Relaxed structures from a DFT study of O on N's site next to a vacancy of Al in AlN (P63mc)

They can include metastable forms, forms that only their symmetry keeps from distorting, and reference structures, such as a clean host or a free molecule. Many lattices were held, and may come from another functional. Learned potentials proposed many of the starting structures, and made any amorphous part.

A supercell with the defect (35 Al, 35 N and 1 O atoms, charge -2), relaxed in HSE06:
71
Lattice="-7.7678 -2.6908 -4.9789 7.7678 2.6908 -4.9789 4.6607 -8.0725 4.9789" pbc="T T T"
N -1.551 -0.9 -8.051
N 1.558 -0.901 -8.051
Al 0.001 -1.79 -7.453
O -1.555 -4.209 -5.671
N 1.53 -4.486 -5.568
N -3.107 -1.799 -5.56
N 0.01 -1.788 -5.553
N 3.105 -1.797 -5.567
N 4.667 0.864 -5.551
N 4.622 -4.505 -5.55
Al 1.532 -6.306 -4.982
Al 4.67 -6.278 -4.97
Al -3.11 -3.587 -4.977
Al 0.001 -3.588 -4.978
Al 3.096 -3.601 -4.976
Al -1.557 -0.9 -4.966
Al 1.559 -0.885 -4.971
Al 4.653 -0.9 -4.953
Al 6.201 1.802 -4.979
N -4.674 -6.276 -3.071
N 1.573 -6.275 -3.067
N 4.677 -6.295 -3.086
N 7.767 -6.296 -3.087
N -3.096 -3.589 -3.09
N -0.017 -3.586 -3.091
N 3.087 -3.576 -3.092
N 6.213 -3.583 -3.105
N -1.559 -0.9 -3.063
N 1.55 -0.898 -3.068
N 4.65 -0.903 -3.052
N 7.764 -0.893 -3.054
N -1.552 -6.266 -2.796
Al -3.081 -7.163 -2.511
Al -0.02 -7.157 -2.507
Al 3.119 -7.164 -2.473
Al 6.219 -7.169 -2.476
Al -4.65 -4.495 -2.492
Al -1.555 -4.513 -2.457
Al 1.551 -4.489 -2.48
Al -3.117 -1.792 -2.467
Al -0.006 -1.797 -2.483
Al 3.099 -1.806 -2.481
Al 6.211 -1.816 -2.504
Al 9.325 -1.802 -2.489
Al 4.656 0.902 -2.481
Al 4.666 -4.484 -2.444
Al 7.764 -4.481 -2.444
N 4.489 -4.57 -0.651
N -1.539 -9.868 -0.591
N 0.038 -7.196 -0.569
N 3.108 -7.211 -0.58
N 6.219 -7.183 -0.581
N 7.933 -4.567 -0.65
N 1.503 -4.469 -0.583
N 10.912 -4.485 -0.581
N 0.004 -1.786 -0.581
N 3.115 -1.794 -0.582
N -1.564 -4.441 -0.541
Al -1.552 -6.286 -0.088
Al 0.009 -8.964 0.009
Al 1.567 -6.276 -0.004
Al 4.664 -6.235 -0.009
Al 7.765 -6.23 -0.008
Al -0.014 -3.578 0.024
Al 3.124 -3.619 -0.005
Al 1.56 -0.891 0.005
N 1.566 -6.266 1.884
N 4.66 -6.288 1.904
N 7.775 -6.286 1.906
Al 3.103 -7.165 2.502
Al 6.215 -7.161 2.486

A supercell with the defect (35 Al, 35 N and 1 O atoms, charge -2), relaxed in PBEsol:
71
Lattice="-7.7678 -2.6908 -4.9789 7.7678 2.6908 -4.9789 4.6607 -8.0725 4.9789" pbc="T T T"
N -1.551 -0.899 -8.049
N 1.557 -0.901 -8.049
Al 0 -1.791 -7.451
O -1.555 -4.226 -5.667
N 1.532 -4.487 -5.568
N 4.622 -4.506 -5.557
N -3.105 -1.802 -5.559
N 0.009 -1.791 -5.551
N 3.105 -1.797 -5.566
N 4.663 0.867 -5.549
Al 1.532 -6.304 -4.981
Al 4.671 -6.277 -4.972
Al -3.11 -3.592 -4.976
Al 0.001 -3.593 -4.977
Al 3.098 -3.601 -4.977
Al -1.556 -0.901 -4.965
Al 1.558 -0.888 -4.97
Al 4.651 -0.9 -4.951
Al 6.199 1.803 -4.978
N -4.676 -6.275 -3.071
N 1.576 -6.274 -3.067
N 4.678 -6.292 -3.086
N 7.766 -6.293 -3.086
N -3.096 -3.587 -3.089
N -0.015 -3.586 -3.089
N 3.091 -3.577 -3.091
N 6.213 -3.586 -3.118
N -1.56 -0.9 -3.061
N 1.55 -0.898 -3.067
N 7.762 -0.894 -3.051
N 4.651 -0.905 -3.049
N -1.551 -6.264 -2.807
Al -3.084 -7.163 -2.519
Al -0.016 -7.158 -2.514
Al 3.122 -7.163 -2.473
Al 6.22 -7.169 -2.475
Al -4.65 -4.494 -2.491
Al -1.555 -4.508 -2.458
Al 1.553 -4.488 -2.479
Al -3.118 -1.791 -2.466
Al -0.007 -1.797 -2.482
Al 3.099 -1.807 -2.479
Al 6.21 -1.822 -2.504
Al 9.324 -1.803 -2.489
Al 4.657 0.9 -2.48
Al 4.669 -4.482 -2.446
Al 7.76 -4.479 -2.446
N -1.539 -9.867 -0.591
N 0.042 -7.197 -0.576
N 3.112 -7.209 -0.578
N 6.219 -7.185 -0.58
N 4.507 -4.559 -0.644
N 7.915 -4.556 -0.643
N 1.506 -4.467 -0.581
N 10.909 -4.484 -0.58
N 0.003 -1.785 -0.579
N 3.113 -1.794 -0.58
N -1.564 -4.439 -0.543
Al -1.551 -6.287 -0.099
Al 0.011 -8.964 0.007
Al 1.569 -6.275 -0.006
Al 4.667 -6.234 -0.009
Al 7.762 -6.228 -0.008
Al -0.015 -3.577 0.027
Al 3.125 -3.617 -0.005
Al 1.559 -0.89 0.006
N 1.563 -6.268 1.884
N 4.658 -6.29 1.904
N 7.775 -6.288 1.906
Al 3.1 -7.165 2.502
Al 6.214 -7.162 2.486

A supercell with the defect (35 Al, 35 N and 1 O atoms, charge -2), relaxed in RPBE:
71
Lattice="-7.7678 -2.6908 -4.9789 7.7678 2.6908 -4.9789 4.6607 -8.0725 4.9789" pbc="T T T"
N -1.551 -0.899 -8.049
N 1.557 -0.901 -8.049
Al 0 -1.792 -7.452
O -1.555 -4.248 -5.657
N 1.533 -4.488 -5.567
N 4.626 -4.504 -5.56
N -3.105 -1.803 -5.558
N 0.008 -1.793 -5.551
N 3.105 -1.797 -5.565
N 4.662 0.869 -5.549
Al 1.526 -6.305 -4.982
Al 4.67 -6.276 -4.973
Al -3.11 -3.595 -4.974
Al 0.001 -3.596 -4.975
Al 3.099 -3.602 -4.978
Al -1.556 -0.9 -4.965
Al 1.558 -0.888 -4.97
Al 4.652 -0.9 -4.952
Al 6.2 1.803 -4.978
N -4.676 -6.275 -3.071
N 1.575 -6.274 -3.068
N 4.677 -6.29 -3.085
N 7.766 -6.292 -3.085
N -3.096 -3.587 -3.087
N -0.015 -3.587 -3.088
N 3.093 -3.579 -3.09
N 6.213 -3.587 -3.112
N -1.56 -0.9 -3.061
N 1.55 -0.899 -3.066
N 7.762 -0.895 -3.051
N 4.652 -0.905 -3.049
N -1.551 -6.262 -2.846
Al -3.079 -7.16 -2.524
Al -0.022 -7.155 -2.52
Al 3.121 -7.163 -2.473
Al 6.219 -7.169 -2.476
Al -4.65 -4.494 -2.49
Al -1.555 -4.514 -2.462
Al 1.553 -4.489 -2.479
Al -3.118 -1.791 -2.467
Al -0.007 -1.798 -2.482
Al 3.099 -1.807 -2.48
Al 6.21 -1.824 -2.501
Al 9.324 -1.803 -2.489
Al 4.656 0.901 -2.48
Al 4.67 -4.481 -2.438
Al 7.759 -4.478 -2.439
N -1.54 -9.868 -0.59
N 0.037 -7.195 -0.579
N 3.113 -7.207 -0.578
N 6.218 -7.184 -0.58
N 1.509 -4.468 -0.581
N 4.528 -4.547 -0.634
N 7.895 -4.544 -0.634
N 10.906 -4.483 -0.58
N 0.002 -1.786 -0.578
N 3.113 -1.795 -0.58
N -1.564 -4.443 -0.545
Al -1.551 -6.287 -0.087
Al 0.01 -8.963 0.006
Al 1.567 -6.276 -0.006
Al 4.669 -6.23 -0.009
Al 7.76 -6.224 -0.008
Al -0.014 -3.579 0.025
Al 3.13 -3.618 -0.005
Al 1.56 -0.892 0.006
N 1.561 -6.27 1.885
N 4.659 -6.289 1.904
N 7.774 -6.287 1.906
Al 3.101 -7.165 2.501
Al 6.214 -7.162 2.486

A supercell with the defect (35 Al, 35 N and 1 O atoms, charge -2), relaxed in r2SCAN:
71
Lattice="-7.7678 -2.6908 -4.9789 7.7678 2.6908 -4.9789 4.6607 -8.0725 4.9789" pbc="T T T"
N -1.551 -0.9 -8.051
N 1.558 -0.901 -8.052
Al 0.001 -1.79 -7.453
O -1.555 -4.211 -5.671
N 1.531 -4.486 -5.569
N 4.622 -4.506 -5.55
N -3.107 -1.8 -5.56
N 0.01 -1.788 -5.553
N 3.106 -1.797 -5.567
N 4.666 0.865 -5.552
Al 1.532 -6.305 -4.98
Al 4.67 -6.278 -4.97
Al -3.11 -3.589 -4.976
Al 0.001 -3.589 -4.977
Al 3.097 -3.601 -4.975
Al -1.557 -0.9 -4.966
Al 1.559 -0.886 -4.971
Al 4.653 -0.9 -4.954
Al 6.201 1.802 -4.978
N -4.674 -6.276 -3.071
N 1.573 -6.275 -3.067
N 4.677 -6.295 -3.086
N 7.766 -6.295 -3.087
N -3.096 -3.589 -3.09
N -0.017 -3.586 -3.091
N 3.088 -3.577 -3.092
N 6.213 -3.583 -3.105
N -1.559 -0.9 -3.063
N 1.55 -0.898 -3.069
N 4.651 -0.903 -3.053
N 7.764 -0.893 -3.054
N -1.552 -6.265 -2.801
Al -3.082 -7.163 -2.512
Al -0.02 -7.157 -2.507
Al 3.12 -7.164 -2.473
Al 6.219 -7.169 -2.476
Al -4.65 -4.495 -2.491
Al -1.555 -4.512 -2.459
Al 1.551 -4.489 -2.479
Al -3.117 -1.791 -2.467
Al -0.006 -1.796 -2.483
Al 3.1 -1.806 -2.481
Al 6.211 -1.816 -2.502
Al 9.324 -1.802 -2.489
Al 4.656 0.901 -2.48
Al 4.666 -4.483 -2.443
Al 7.763 -4.48 -2.443
N 4.49 -4.57 -0.65
N -1.54 -9.868 -0.591
N 0.038 -7.196 -0.57
N 3.109 -7.21 -0.58
N 6.219 -7.184 -0.581
N 7.933 -4.566 -0.649
N 1.505 -4.469 -0.583
N 10.91 -4.485 -0.581
N 0.004 -1.786 -0.581
N 3.115 -1.794 -0.583
N -1.563 -4.441 -0.543
Al -1.552 -6.285 -0.087
Al 0.009 -8.964 0.009
Al 1.566 -6.277 -0.004
Al 4.665 -6.236 -0.008
Al 7.764 -6.23 -0.007
Al -0.014 -3.578 0.024
Al 3.124 -3.618 -0.004
Al 1.56 -0.892 0.005
N 1.565 -6.267 1.884
N 4.66 -6.289 1.905
N 7.774 -6.286 1.907
Al 3.103 -7.164 2.503
Al 6.215 -7.162 2.487
